Relaxed structures: ScGaS3

Sheets with different numbers of (0001) layers were taken from layered ScGaS3, stacked as in the bulk. Indices refer to the conventional cell of the ordered crystal (P3m1). Each sheet stands free in vacuum, and its atoms and in-plane lattice relaxed.

ScGaS3 (P3m1), relaxed in PBE+D3(BJ) (GPAW):
{"group": "P3m1", "cell": {"a": 3.696, "c": 8.895}, "sites": [["Ga", "1c", "2/3", "1/3", 0.6003], ["S", "1a", 0, 0, 0.7115], ["S", "1b", "1/3", "2/3", 0.0325], ["S", "1c", "2/3", "1/3", 0.3481], ["Sc", "1a", 0, 0, 0.1753]]}

A sheet of ScGaS3 (P3m1), 1 layer, relaxed in PBE+D3(BJ) (GPAW):
5
Lattice="3.6993 0 0 -1.8497 3.2037 0 0 0 19.0216" pbc="T T F"
S 0 0 6.457
Ga 0 2.136 7.487
S 0 2.136 9.702
Sc 0 0 11.278
S 1.85 1.068 12.513

A sheet of ScGaS3 (P3m1), 3 layers, relaxed in PBE+D3(BJ) (GPAW):
15
Lattice="3.6978 0 0 -1.8489 3.2024 0 0 0 36.7929" pbc="T T F"
S 0 0 6.337
Ga 0 2.135 7.351
S 0 2.135 9.581
Sc 0 0 11.137
S 1.849 1.067 12.388
S 0 0 15.358
Ga 0 2.135 16.364
S 0 2.135 18.593
Sc 0 0 20.147
S 1.849 1.067 21.399
S 0 0 24.368
Ga 0 2.135 25.374
S 0 2.135 27.606
Sc 0 0 29.17
S 1.849 1.067 30.42
